Relaxed structures from a DFT study of Se on Si's site next to a vacancy of Si in Si (Fd-3m)

They can include metastable forms and reference structures, such as a clean host or a free molecule. Learned potentials proposed many of the starting structures, and made any amorphous part.

A periodic cell (SeSi214, charge +1, net moment 1 μB), relaxed in HSE06:
215
Lattice="16.3327 0 0 0 0 16.3327 0 -16.3327 0" pbc="T T T"
Si 11.62 -15.685 0.644
Si 0.648 -4.712 0.644
Si 0.727 -15.606 0.686
Si 6.122 -15.649 0.673
Si 14.319 -12.967 0.663
Si 3.415 -12.917 0.681
Si 8.869 -12.947 0.673
Si 0.684 -10.211 0.673
Si 6.131 -10.202 0.68
Si 11.577 -10.227 0.675
Si 3.386 -7.463 0.673
Si 8.838 -7.494 0.685
Si 14.287 -7.495 0.677
Si 6.106 -4.756 0.675
Si 11.533 -4.8 0.722
Si 3.366 -2.014 0.663
Si 8.838 -2.046 0.677
Se 14.287 -2.045 0.695
Si 4.765 -14.289 2.039
Si 10.245 -14.312 2.024
Si 15.674 -14.295 2.04
Si 2.043 -11.568 2.039
Si 7.498 -11.577 2.033
Si 12.942 -11.597 2.019
Si 10.203 -8.867 2.034
Si 15.653 -8.853 2.034
Si 4.756 -8.835 2.033
Si 2.02 -6.088 2.024
Si 7.466 -6.129 2.034
Si 4.736 -3.39 2.019
Si 2.038 -0.659 2.04
Si 7.48 -0.68 2.034
Si 12.917 -6.159 2.052
Si 15.637 -3.465 2.124
Si 10.174 -3.415 2.052
Si 12.868 -0.696 2.124
Si 8.859 -15.659 3.384
Si 14.317 -15.663 3.402
Si 3.407 -15.641 3.413
Si 0.692 -12.926 3.413
Si 6.132 -12.931 3.397
Si 11.578 -12.938 3.392
Si 3.402 -10.201 3.397
Si 8.846 -10.217 3.404
Si 14.295 -10.225 3.387
Si 0.673 -7.474 3.384
Si 6.115 -7.487 3.404
Si 11.554 -7.512 3.411
Si 3.395 -4.755 3.393
Si 8.821 -4.779 3.411
Si 14.241 -4.802 3.447
Si 11.531 -2.091 3.447
Si 0.669 -2.015 3.402
Si 6.107 -2.038 3.387
Si 2.05 -14.283 4.771
Si 7.501 -14.293 4.75
Si 12.928 -14.302 4.755
Si 4.77 -11.563 4.755
Si 10.213 -11.579 4.76
Si 15.656 -11.564 4.765
Si 7.482 -8.85 4.762
Si 12.93 -8.871 4.757
Si 2.04 -8.831 4.75
Si 4.754 -6.119 4.76
Si 10.194 -6.138 4.764
Si 15.653 -6.142 4.777
Si 2.031 -3.405 4.755
Si 7.461 -3.402 4.757
Si 12.911 -3.421 4.806
Si 4.769 -0.677 4.765
Si 10.191 -0.68 4.777
Si 15.65 -0.683 4.786
Si 6.143 -15.651 6.119
Si 11.568 -15.656 6.124
Si 0.688 -15.645 6.129
Si 3.414 -12.919 6.126
Si 8.853 -12.936 6.124
Si 14.295 -12.934 6.116
Si 0.682 -10.189 6.119
Si 6.125 -10.208 6.126
Si 11.57 -10.221 6.128
Si 3.397 -7.48 6.124
Si 8.839 -7.494 6.131
Si 14.283 -7.509 6.127
Si 0.676 -4.764 6.124
Si 6.112 -4.762 6.128
Si 11.545 -4.788 6.146
Si 3.398 -2.038 6.116
Si 8.824 -2.049 6.127
Si 14.285 -2.048 6.137
Si 4.786 -14.283 7.474
Si 10.213 -14.295 7.49
Si 15.655 -14.286 7.482
Si 7.492 -11.57 7.483
Si 12.934 -11.579 7.489
Si 2.05 -11.546 7.474
Si 10.208 -8.856 7.487
Si 4.763 -8.841 7.483
Si 15.653 -8.847 7.502
Si 2.038 -6.12 7.49
Si 7.477 -6.125 7.487
Si 12.922 -6.15 7.488
Si 4.754 -3.398 7.489
Si 10.183 -3.41 7.488
Si 15.651 -3.409 7.488
Si 2.047 -0.678 7.482
Si 7.485 -0.679 7.502
Si 12.924 -0.682 7.488
Si 14.293 -15.652 8.837
Si 3.423 -15.645 8.824
Si 0.688 -12.91 8.824
Si 14.285 -4.781 8.833
Si 0.681 -2.039 8.837
Si 11.552 -2.047 8.833
Si 8.862 -15.657 8.861
Si 6.138 -12.927 8.851
Si 11.575 -12.938 8.854
Si 3.406 -10.194 8.851
Si 8.85 -10.213 8.851
Si 14.295 -10.219 8.86
Si 0.676 -7.471 8.861
Si 6.12 -7.483 8.851
Si 11.564 -7.502 8.859
Si 3.395 -4.757 8.854
Si 8.831 -4.768 8.859
Si 6.113 -2.038 8.86
Si 2.073 -14.259 10.156
Si 7.501 -14.291 10.215
Si 12.942 -14.3 10.213
Si 4.776 -11.557 10.205
Si 10.215 -11.574 10.212
Si 15.664 -11.581 10.219
Si 12.932 -8.857 10.224
Si 2.042 -8.832 10.215
Si 7.487 -8.846 10.207
Si 4.759 -6.118 10.212
Si 10.199 -6.134 10.213
Si 15.644 -6.106 10.226
Si 2.032 -3.391 10.213
Si 7.476 -3.401 10.224
Si 12.908 -3.425 10.169
Si 4.752 -0.669 10.219
Si 10.227 -0.688 10.226
Si 15.656 -0.676 10.191
Si 0.718 -15.615 11.493
Si 14.267 -2.066 11.504
Si 11.607 -15.666 11.591
Si 6.131 -15.647 11.569
Si 14.308 -12.959 11.582
Si 3.414 -12.918 11.557
Si 8.868 -12.937 11.582
Si 0.685 -10.202 11.569
Si 6.132 -10.2 11.575
Si 11.578 -10.228 11.585
Si 3.396 -7.465 11.582
Si 8.841 -7.492 11.578
Si 14.291 -7.48 11.581
Si 6.104 -4.755 11.585
Si 11.565 -4.768 11.563
Si 0.667 -4.726 11.591
Si 3.374 -2.025 11.582
Si 8.853 -2.042 11.581
Si 4.773 -14.279 12.922
Si 10.239 -14.308 12.939
Si 15.708 -14.33 12.916
Si 2.054 -11.56 12.922
Si 7.499 -11.569 12.931
Si 12.951 -11.6 12.94
Si 10.213 -8.856 12.933
Si 4.764 -8.833 12.931
Si 15.653 -8.847 12.934
Si 2.024 -6.093 12.939
Si 7.477 -6.12 12.933
Si 12.922 -6.114 12.939
Si 4.733 -3.382 12.94
Si 10.219 -3.41 12.939
Si 15.625 -3.326 12.934
Si 7.486 -0.68 12.934
Si 13.006 -0.708 12.934
Si 2.002 -0.624 12.916
Si 14.637 -15.943 14.268
Si 8.855 -15.655 14.29
Si 3.404 -15.634 14.275
Si 11.681 -13.042 14.307
Si 0.699 -12.929 14.275
Si 6.133 -12.924 14.29
Si 3.409 -10.199 14.29
Si 8.876 -10.234 14.299
Si 14.299 -10.219 14.292
Si 0.678 -7.478 14.29
Si 6.098 -7.456 14.299
Si 11.57 -7.49 14.294
Si 8.843 -4.762 14.294
Si 3.291 -4.652 14.307
Si 14.307 -4.743 14.291
Si 6.114 -2.033 14.292
Si 11.59 -2.026 14.291
Si 0.39 -1.696 14.268
Si 13.143 -14.484 15.619
Si 2.06 -14.272 15.64
Si 7.492 -14.293 15.648
Si 4.774 -11.559 15.649
Si 10.27 -11.631 15.642
Si 15.666 -11.582 15.644
Si 12.931 -8.858 15.648
Si 2.04 -8.841 15.648
Si 7.486 -8.847 15.645
Si 4.701 -6.062 15.642
Si 10.194 -6.138 15.648
Si 7.474 -3.401 15.648
Si 1.849 -3.189 15.619
Si 4.751 -0.666 15.644
Si 15.641 -6.124 15.651
Si 12.863 -3.469 15.659
Si 10.209 -0.692 15.651

A periodic cell (SeSi214, charge -1, net moment 1 μB), relaxed in HSE06:
215
Lattice="16.3327 0 0 0 0 16.3327 0 -16.3327 0" pbc="T T T"
Si 11.546 -15.634 0.649
Si 0.694 -15.682 0.715
Si 6.129 -15.645 0.679
Si 3.394 -12.936 0.684
Si 8.849 -12.918 0.678
Si 14.297 -12.923 0.683
Si 0.677 -10.192 0.691
Si 6.117 -10.2 0.686
Si 11.581 -10.192 0.685
Si 3.377 -7.454 0.703
Si 8.858 -7.481 0.687
Si 14.297 -7.43 0.714
Si 6.123 -4.763 0.686
Si 11.599 -4.776 0.734
Se 14.319 -2.067 0.706
Si 3.416 -2.031 0.67
Si 8.84 -2.044 0.683
Si 0.603 -4.498 0.969
Si 4.756 -14.3 2.043
Si 10.204 -14.284 2.046
Si 15.655 -14.297 2.036
Si 2.037 -11.566 2.042
Si 7.479 -11.568 2.044
Si 12.938 -11.561 2.045
Si 4.751 -8.834 2.044
Si 2.01 -6.068 2.047
Si 7.488 -6.125 2.044
Si 4.758 -3.406 2.045
Si 10.204 -3.403 2.042
Si 7.483 -0.68 2.043
Si 12.876 -0.644 2.044
Si 10.212 -8.846 2.053
Si 15.657 -8.82 2.052
Si 12.99 -6.077 2.137
Si 2.023 -0.756 2.074
Si 0.603 -2.329 3.137
Si 14.47 -4.607 3.244
Si 3.388 -15.674 3.384
Si 8.852 -15.66 3.402
Si 14.338 -15.702 3.394
Si 0.683 -12.936 3.404
Si 6.12 -12.937 3.399
Si 11.586 -12.939 3.4
Si 3.398 -10.204 3.407
Si 8.851 -10.217 3.402
Si 14.298 -10.195 3.405
Si 0.675 -7.451 3.42
Si 6.132 -7.494 3.407
Si 11.575 -7.477 3.396
Si 3.418 -4.781 3.42
Si 8.85 -4.771 3.41
Si 11.599 -2.096 3.414
Si 6.123 -2.047 3.402
Si 15.717 -0.845 4.629
Si 12.946 -14.324 4.745
Si 15.592 -6.079 4.717
Si 12.991 -3.498 4.715
Si 2.01 -3.408 4.707
Si 10.229 -0.692 4.749
Si 2.036 -14.317 4.756
Si 7.485 -14.298 4.761
Si 4.757 -11.576 4.762
Si 10.217 -11.578 4.763
Si 15.654 -11.569 4.76
Si 7.491 -8.858 4.767
Si 2.033 -8.837 4.761
Si 12.931 -8.838 4.766
Si 4.78 -6.134 4.772
Si 10.214 -6.132 4.771
Si 7.488 -3.405 4.764
Si 4.752 -0.689 4.757
Si 0.656 -15.726 6.052
Si 6.118 -15.661 6.117
Si 11.581 -15.666 6.12
Si 3.392 -12.943 6.119
Si 8.849 -12.936 6.121
Si 14.299 -12.947 6.112
Si 0.681 -10.207 6.126
Si 6.121 -10.215 6.125
Si 11.576 -10.209 6.122
Si 3.404 -7.489 6.128
Si 8.847 -7.489 6.128
Si 14.306 -7.474 6.113
Si 0.675 -4.781 6.09
Si 6.132 -4.768 6.133
Si 11.576 -4.757 6.115
Si 3.377 -2.064 6.093
Si 14.298 -2.075 6.068
Si 8.858 -2.048 6.119
Si 15.664 -14.329 7.448
Si 4.76 -14.297 7.481
Si 10.214 -14.299 7.478
Si 2.039 -11.575 7.484
Si 7.487 -11.573 7.484
Si 12.937 -11.577 7.479
Si 4.762 -8.851 7.489
Si 10.214 -8.849 7.488
Si 15.646 -8.845 7.484
Si 2.032 -6.122 7.476
Si 7.491 -6.128 7.496
Si 12.931 -6.127 7.476
Si 4.751 -3.405 7.473
Si 10.212 -3.414 7.485
Si 15.657 -3.413 7.458
Si 2.033 -0.693 7.46
Si 7.486 -0.686 7.476
Si 12.957 -0.705 7.455
Si 3.39 -15.661 8.831
Si 8.847 -15.656 8.838
Si 14.295 -15.663 8.828
Si 0.674 -12.947 8.832
Si 6.122 -12.933 8.843
Si 11.571 -12.931 8.84
Si 3.398 -10.211 8.85
Si 8.847 -10.208 8.846
Si 14.295 -10.21 8.849
Si 0.681 -7.487 8.845
Si 11.576 -7.483 8.848
Si 3.397 -4.768 8.843
Si 14.298 -4.766 8.834
Si 0.677 -2.052 8.831
Si 6.117 -2.047 8.839
Si 11.581 -2.046 8.83
Si 6.121 -7.486 8.854
Si 8.851 -4.763 8.856
Si 2.04 -14.295 10.202
Si 7.485 -14.293 10.202
Si 12.938 -14.293 10.194
Si 4.764 -11.569 10.208
Si 10.211 -11.567 10.206
Si 15.657 -11.569 10.208
Si 2.039 -8.845 10.214
Si 7.487 -8.845 10.212
Si 12.937 -8.84 10.216
Si 4.757 -6.123 10.214
Si 10.217 -6.124 10.217
Si 15.654 -6.122 10.208
Si 2.037 -3.403 10.205
Si 7.479 -3.406 10.207
Si 12.938 -3.406 10.2
Si 4.752 -0.684 10.202
Si 10.215 -0.685 10.191
Si 15.657 -0.685 10.197
Si 0.68 -15.658 11.567
Si 6.117 -15.652 11.56
Si 11.565 -15.645 11.553
Si 3.397 -12.928 11.567
Si 8.844 -12.926 11.565
Si 14.29 -12.926 11.565
Si 0.674 -10.193 11.585
Si 6.122 -10.204 11.572
Si 11.571 -10.202 11.57
Si 3.392 -7.48 11.582
Si 8.849 -7.482 11.575
Si 14.299 -7.474 11.586
Si 0.683 -4.765 11.575
Si 6.12 -4.761 11.575
Si 11.586 -4.761 11.577
Si 3.394 -2.045 11.574
Si 8.849 -2.039 11.557
Si 14.297 -2.044 11.562
Si 4.759 -14.289 12.928
Si 10.209 -14.284 12.923
Si 15.659 -14.283 12.922
Si 2.04 -11.563 12.934
Si 7.485 -11.564 12.932
Si 12.938 -11.555 12.932
Si 4.76 -8.842 12.935
Si 10.214 -8.839 12.937
Si 7.484 -6.122 12.936
Si 4.756 -3.404 12.939
Si 10.204 -3.407 12.923
Si 15.654 -3.398 12.936
Si 2.031 -0.682 12.945
Si 7.484 -0.68 12.917
Si 12.927 -0.676 12.907
Si 15.664 -8.809 12.968
Si 2.036 -6.117 12.956
Si 12.946 -6.106 12.963
Si 3.406 -15.655 14.294
Si 8.834 -15.639 14.278
Si 14.265 -15.63 14.268
Si 0.68 -12.928 14.297
Si 6.117 -12.921 14.291
Si 11.565 -12.914 14.284
Si 3.39 -10.192 14.3
Si 8.847 -10.199 14.295
Si 14.295 -10.19 14.301
Si 6.118 -7.479 14.3
Si 11.581 -7.481 14.304
Si 8.852 -4.764 14.299
Si 14.338 -4.755 14.341
Si 3.387 -4.745 14.313
Si 0.694 -2.076 14.321
Si 6.129 -2.04 14.284
Si 11.546 -2.01 14.272
Si 0.656 -7.413 14.365
Si 12.927 -14.268 15.648
Si 12.876 -3.405 15.616
Si 10.18 -0.673 15.644
Si 15.658 -0.633 15.604
Si 2.031 -14.306 15.654
Si 7.484 -14.279 15.651
Si 4.752 -11.563 15.655
Si 10.215 -11.553 15.657
Si 15.657 -11.558 15.656
Si 2.033 -8.821 15.665
Si 7.486 -8.838 15.658
Si 12.956 -8.816 15.676
Si 4.752 -6.118 15.66
Si 10.229 -6.11 15.663
Si 2.023 -3.435 15.728
Si 7.483 -3.404 15.652
Si 4.778 -0.679 15.65
Si 15.716 -5.99 15.817

A periodic cell (SeSi214, net moment 2 μB), relaxed in HSE06:
215
Lattice="16.3327 0 0 0 0 16.3327 0 -16.3327 0" pbc="T T T"
Si 0.589 -15.744 0.497
Si 11.595 -15.656 0.646
Si 0.677 -4.738 0.646
Si 6.119 -15.652 0.674
Si 3.392 -12.941 0.665
Si 8.857 -12.939 0.675
Si 14.297 -12.945 0.673
Si 0.681 -10.213 0.674
Si 6.122 -10.211 0.676
Si 11.571 -10.216 0.678
Si 3.394 -7.476 0.675
Si 8.84 -7.492 0.684
Si 14.291 -7.495 0.679
Si 6.117 -4.761 0.678
Si 11.54 -4.792 0.715
Si 3.388 -2.035 0.673
Si 8.838 -2.041 0.679
Se 14.304 -2.029 0.667
Si 4.752 -14.295 2.032
Si 10.226 -14.305 2.036
Si 15.686 -14.342 1.961
Si 2.038 -11.581 2.032
Si 7.486 -11.578 2.036
Si 12.939 -11.578 2.031
Si 10.204 -8.859 2.039
Si 15.654 -8.854 2.039
Si 4.754 -8.847 2.036
Si 12.921 -6.154 2.049
Si 2.028 -6.106 2.036
Si 7.474 -6.129 2.039
Si 4.755 -3.394 2.031
Si 10.179 -3.412 2.049
Si 7.479 -0.679 2.039
Si 1.99 -0.647 1.961
Si 15.649 -3.459 2.096
Si 12.874 -0.683 2.096
Si 3.374 -15.663 3.371
Si 8.849 -15.655 3.395
Si 14.324 -15.656 3.376
Si 0.67 -12.959 3.371
Si 6.119 -12.937 3.395
Si 11.575 -12.932 3.395
Si 3.396 -10.214 3.395
Si 8.843 -10.217 3.402
Si 14.292 -10.216 3.399
Si 0.678 -7.484 3.395
Si 6.116 -7.49 3.402
Si 11.557 -7.504 3.413
Si 3.4 -4.758 3.395
Si 8.829 -4.775 3.413
Si 14.255 -4.792 3.43
Si 11.54 -2.078 3.43
Si 0.677 -2.008 3.376
Si 6.117 -2.041 3.399
Si 2.038 -14.294 4.747
Si 12.934 -14.304 4.744
Si 15.657 -11.584 4.746
Si 2.028 -3.398 4.744
Si 4.748 -0.676 4.746
Si 7.486 -14.293 4.757
Si 4.762 -11.571 4.757
Si 10.209 -11.576 4.761
Si 7.482 -8.85 4.762
Si 12.931 -8.858 4.767
Si 2.04 -8.847 4.757
Si 4.757 -6.123 4.761
Si 10.201 -6.131 4.769
Si 15.656 -6.134 4.772
Si 7.474 -3.401 4.767
Si 12.921 -3.412 4.791
Si 10.198 -0.677 4.772
Si 15.65 -0.683 4.767
Si 6.121 -15.655 6.114
Si 11.576 -15.655 6.121
Si 0.683 -15.649 6.121
Si 3.4 -12.933 6.114
Si 8.848 -12.935 6.123
Si 14.295 -12.939 6.113
Si 0.678 -10.212 6.114
Si 6.122 -10.211 6.122
Si 11.569 -10.217 6.128
Si 3.398 -7.485 6.123
Si 8.841 -7.491 6.129
Si 14.287 -7.492 6.13
Si 0.678 -4.757 6.121
Si 6.116 -4.764 6.128
Si 11.557 -4.775 6.141
Si 3.394 -2.037 6.113
Si 8.84 -2.046 6.13
Si 14.291 -2.041 6.132
Si 4.766 -14.29 7.477
Si 10.213 -14.293 7.484
Si 15.654 -14.292 7.484
Si 2.042 -11.567 7.477
Si 7.487 -11.57 7.483
Si 12.934 -11.578 7.484
Si 10.209 -8.85 7.488
Si 4.763 -8.845 7.483
Si 15.655 -8.849 7.487
Si 2.04 -6.119 7.484
Si 7.482 -6.124 7.488
Si 12.931 -6.129 7.496
Si 4.754 -3.399 7.484
Si 10.204 -3.401 7.496
Si 15.654 -3.401 7.491
Si 2.04 -0.679 7.484
Si 7.483 -0.678 7.487
Si 12.932 -0.679 7.491
Si 8.856 -15.655 8.85
Si 3.407 -15.649 8.841
Si 0.684 -12.926 8.841
Si 6.127 -12.931 8.843
Si 3.402 -10.205 8.843
Si 8.848 -10.211 8.848
Si 14.294 -10.211 8.849
Si 0.678 -7.476 8.85
Si 6.122 -7.485 8.848
Si 6.122 -2.039 8.849
Si 14.297 -15.652 8.851
Si 11.575 -12.937 8.852
Si 11.569 -7.49 8.854
Si 3.396 -4.757 8.852
Si 8.843 -4.764 8.854
Si 14.292 -4.761 8.853
Si 0.68 -2.036 8.851
Si 11.571 -2.041 8.853
Si 2.047 -14.286 10.199
Si 7.493 -14.29 10.205
Si 12.938 -14.295 10.218
Si 4.767 -11.565 10.203
Si 10.213 -11.571 10.208
Si 15.655 -11.572 10.21
Si 2.042 -8.839 10.205
Si 7.487 -8.845 10.207
Si 12.934 -8.847 10.216
Si 4.762 -6.119 10.208
Si 10.209 -6.123 10.213
Si 15.657 -6.109 10.222
Si 2.038 -3.395 10.218
Si 7.486 -3.399 10.216
Si 12.939 -3.394 10.215
Si 4.76 -0.677 10.21
Si 10.224 -0.676 10.222
Si 15.658 -0.674 10.217
Si 11.599 -15.663 11.596
Si 0.694 -15.639 11.567
Si 6.13 -15.649 11.564
Si 3.408 -12.925 11.563
Si 8.856 -12.933 11.571
Si 14.305 -12.941 11.579
Si 0.684 -10.203 11.564
Si 6.127 -10.205 11.568
Si 11.575 -10.214 11.574
Si 3.4 -7.477 11.571
Si 8.848 -7.485 11.572
Si 14.295 -7.476 11.577
Si 6.119 -4.757 11.574
Si 11.575 -4.758 11.57
Si 0.67 -4.733 11.596
Si 3.391 -2.027 11.579
Si 8.857 -2.037 11.577
Si 14.297 -2.035 11.582
Si 4.771 -14.286 12.923
Si 10.223 -14.294 12.932
Si 15.658 -14.309 12.947
Si 2.047 -11.561 12.923
Si 7.493 -11.567 12.928
Si 12.938 -11.581 12.932
Si 4.766 -8.839 12.928
Si 10.213 -8.847 12.93
Si 15.654 -8.846 12.93
Si 2.038 -6.109 12.932
Si 7.486 -6.119 12.93
Si 12.934 -6.106 12.942
Si 4.752 -3.395 12.933
Si 10.226 -3.399 12.942
Si 2.023 -0.674 12.947
Si 7.487 -0.679 12.93
Si 15.686 -3.323 12.98
Si 13.01 -0.646 12.98
Si 3.404 -15.639 14.276
Si 8.85 -15.649 14.287
Si 11.6 -12.959 14.3
Si 0.694 -12.929 14.276
Si 6.13 -12.926 14.287
Si 3.407 -10.203 14.287
Si 8.856 -10.212 14.293
Si 14.297 -10.213 14.29
Si 0.683 -7.483 14.287
Si 6.121 -7.476 14.293
Si 11.576 -7.484 14.292
Si 8.849 -4.757 14.292
Si 3.374 -4.733 14.3
Si 14.324 -4.738 14.293
Si 6.119 -2.036 14.29
Si 11.595 -2.008 14.293
Si 14.475 -15.746 14.383
Si 0.586 -1.858 14.383
Si 2.024 -14.309 15.644
Si 7.487 -14.292 15.649
Si 13.01 -14.343 15.616
Si 4.76 -11.572 15.648
Si 10.224 -11.584 15.646
Si 15.659 -11.579 15.645
Si 12.931 -8.854 15.649
Si 2.04 -8.846 15.649
Si 7.483 -8.849 15.648
Si 4.748 -6.109 15.646
Si 10.198 -6.134 15.647
Si 7.479 -3.401 15.649
Si 1.989 -3.322 15.616
Si 4.753 -0.674 15.645
Si 15.65 -6.129 15.653
Si 12.874 -3.459 15.654
Si 10.204 -0.683 15.653

A periodic cell (SeSi214, net moment 2 μB), relaxed in HSE06:
215
Lattice="16.3327 0 0 0 0 16.3327 0 -16.3327 0" pbc="T T T"
Si 11.541 -15.623 0.643
Si 0.678 -15.678 0.713
Si 6.118 -15.654 0.68
Si 3.395 -12.94 0.684
Si 8.841 -12.923 0.675
Si 14.293 -12.921 0.68
Si 0.682 -10.202 0.685
Si 6.123 -10.205 0.682
Si 11.573 -10.2 0.68
Si 3.393 -7.474 0.694
Si 8.858 -7.477 0.684
Si 14.299 -7.471 0.685
Si 6.121 -4.763 0.685
Si 11.596 -4.759 0.712
Se 14.304 -2.053 0.691
Si 3.389 -2.048 0.686
Si 8.839 -2.041 0.679
Si 0.589 -4.67 0.864
Si 4.749 -14.307 2.045
Si 10.199 -14.281 2.044
Si 15.651 -14.286 2.038
Si 2.042 -11.569 2.042
Si 7.485 -11.566 2.043
Si 12.933 -11.562 2.042
Si 4.762 -8.843 2.043
Si 10.225 -8.831 2.045
Si 15.66 -8.836 2.047
Si 2.025 -6.106 2.046
Si 7.488 -6.123 2.042
Si 4.755 -3.409 2.047
Si 10.205 -3.4 2.038
Si 7.48 -0.682 2.042
Si 12.875 -0.624 2.038
Si 13.011 -6.073 2.074
Si 1.991 -0.76 2.075
Si 14.475 -4.671 3.309
Si 0.588 -2.226 3.308
Si 3.375 -15.682 3.391
Si 8.85 -15.659 3.399
Si 14.326 -15.678 3.398
Si 0.685 -12.932 3.404
Si 6.122 -12.939 3.398
Si 11.577 -12.932 3.399
Si 3.408 -10.212 3.405
Si 8.858 -10.203 3.398
Si 14.298 -10.202 3.401
Si 0.695 -7.486 3.414
Si 6.131 -7.49 3.404
Si 11.601 -7.456 3.391
Si 3.405 -4.776 3.415
Si 8.851 -4.766 3.404
Si 11.596 -2.074 3.397
Si 6.12 -2.047 3.401
Si 12.935 -14.309 4.749
Si 15.661 -6.106 4.744
Si 2.025 -3.408 4.744
Si 13.011 -3.435 4.711
Si 15.688 -0.76 4.711
Si 10.228 -0.684 4.749
Si 2.04 -14.306 4.759
Si 7.487 -14.296 4.761
Si 4.767 -11.576 4.763
Si 10.215 -11.568 4.761
Si 15.655 -11.569 4.761
Si 2.048 -8.854 4.768
Si 7.495 -8.848 4.763
Si 12.939 -8.835 4.758
Si 4.773 -6.13 4.768
Si 10.225 -6.121 4.759
Si 7.488 -3.404 4.761
Si 4.753 -0.688 4.759
Si 0.671 -15.682 6.095
Si 6.12 -15.658 6.117
Si 11.576 -15.658 6.121
Si 3.401 -12.939 6.12
Si 8.849 -12.93 6.119
Si 14.297 -12.94 6.115
Si 0.685 -10.212 6.128
Si 6.129 -10.21 6.123
Si 11.577 -10.201 6.117
Si 3.409 -7.49 6.129
Si 8.857 -7.482 6.12
Si 14.307 -7.474 6.112
Si 0.695 -4.776 6.124
Si 6.131 -4.766 6.128
Si 11.601 -4.753 6.095
Si 3.393 -2.055 6.112
Si 8.858 -2.045 6.115
Si 14.299 -2.047 6.109
Si 4.763 -14.296 7.483
Si 10.21 -14.292 7.478
Si 15.658 -14.307 7.469
Si 2.044 -11.576 7.486
Si 7.489 -11.57 7.484
Si 12.935 -11.569 7.475
Si 4.769 -8.85 7.488
Si 10.215 -8.845 7.483
Si 15.656 -8.843 7.481
Si 2.048 -6.13 7.492
Si 7.495 -6.125 7.486
Si 12.939 -6.12 7.473
Si 4.762 -3.405 7.481
Si 10.225 -3.407 7.469
Si 15.66 -3.409 7.474
Si 2.039 -0.688 7.473
Si 7.487 -0.684 7.475
Si 12.94 -0.689 7.476
Si 3.397 -15.658 8.839
Si 8.844 -15.651 8.837
Si 14.293 -15.654 8.838
Si 0.679 -12.939 8.842
Si 6.123 -12.931 8.843
Si 11.57 -12.925 8.837
Si 3.403 -10.21 8.848
Si 8.849 -10.205 8.843
Si 14.295 -10.205 8.843
Si 6.129 -7.485 8.848
Si 11.577 -7.479 8.839
Si 8.858 -4.76 8.842
Si 14.298 -4.763 8.84
Si 0.682 -2.047 8.84
Si 6.123 -2.044 8.843
Si 11.573 -2.042 8.838
Si 0.685 -7.49 8.85
Si 3.408 -4.766 8.85
Si 2.041 -14.296 10.207
Si 7.483 -14.292 10.203
Si 12.932 -14.286 10.195
Si 4.764 -11.57 10.208
Si 10.21 -11.565 10.203
Si 15.656 -11.566 10.204
Si 2.044 -8.848 10.214
Si 7.489 -8.846 10.208
Si 12.935 -8.837 10.207
Si 4.767 -6.125 10.214
Si 10.215 -6.123 10.207
Si 15.655 -6.123 10.207
Si 2.042 -3.404 10.207
Si 7.485 -3.405 10.204
Si 12.933 -3.404 10.2
Si 4.756 -0.684 10.207
Si 10.205 -0.681 10.195
Si 15.655 -0.682 10.2
Si 11.559 -15.64 11.55
Si 0.679 -15.658 11.57
Si 6.117 -15.651 11.563
Si 3.399 -12.93 11.568
Si 8.843 -12.924 11.562
Si 14.288 -12.923 11.561
Si 0.679 -10.204 11.577
Si 6.123 -10.205 11.569
Si 11.57 -10.199 11.563
Si 3.401 -7.482 11.577
Si 8.849 -7.481 11.568
Si 14.297 -7.476 11.578
Si 0.685 -4.766 11.57
Si 6.122 -4.76 11.577
Si 11.577 -4.761 11.57
Si 3.395 -2.045 11.578
Si 8.841 -2.037 11.561
Si 14.293 -2.041 11.559
Si 4.758 -14.292 12.93
Si 10.203 -14.284 12.922
Si 15.657 -14.281 12.919
Si 2.041 -11.569 12.934
Si 7.483 -11.565 12.93
Si 12.933 -11.557 12.924
Si 4.763 -8.845 12.934
Si 10.21 -8.84 12.93
Si 15.658 -8.831 12.945
Si 2.04 -6.121 12.944
Si 7.487 -6.123 12.934
Si 12.936 -6.111 12.947
Si 4.749 -3.407 12.945
Si 10.199 -3.406 12.919
Si 15.651 -3.4 12.924
Si 2.029 -0.684 12.947
Si 7.475 -0.681 12.925
Si 12.922 -0.671 12.9
Si 3.402 -15.658 14.296
Si 8.83 -15.64 14.278
Si 14.256 -15.623 14.261
Si 0.679 -12.932 14.297
Si 6.117 -12.925 14.289
Si 11.559 -12.911 14.278
Si 3.397 -10.201 14.296
Si 8.844 -10.199 14.29
Si 14.293 -10.2 14.292
Si 0.671 -7.456 14.32
Si 6.12 -7.479 14.296
Si 11.576 -7.483 14.296
Si 3.375 -4.753 14.32
Si 8.85 -4.761 14.297
Si 14.326 -4.76 14.316
Si 0.678 -2.075 14.316
Si 6.118 -2.042 14.292
Si 11.541 -2.005 14.261
Si 12.923 -14.262 15.642
Si 12.875 -3.399 15.594
Si 10.18 -0.671 15.642
Si 15.651 -0.624 15.595
Si 2.029 -14.309 15.655
Si 7.475 -14.286 15.652
Si 4.756 -11.569 15.655
Si 10.205 -11.557 15.652
Si 15.655 -11.562 15.652
Si 2.039 -8.835 15.659
Si 7.487 -8.837 15.655
Si 12.94 -8.838 15.66
Si 4.753 -6.12 15.659
Si 10.228 -6.111 15.655
Si 15.688 -6.072 15.731
Si 1.991 -3.437 15.731
Si 7.48 -3.404 15.652
Si 4.756 -0.689 15.66
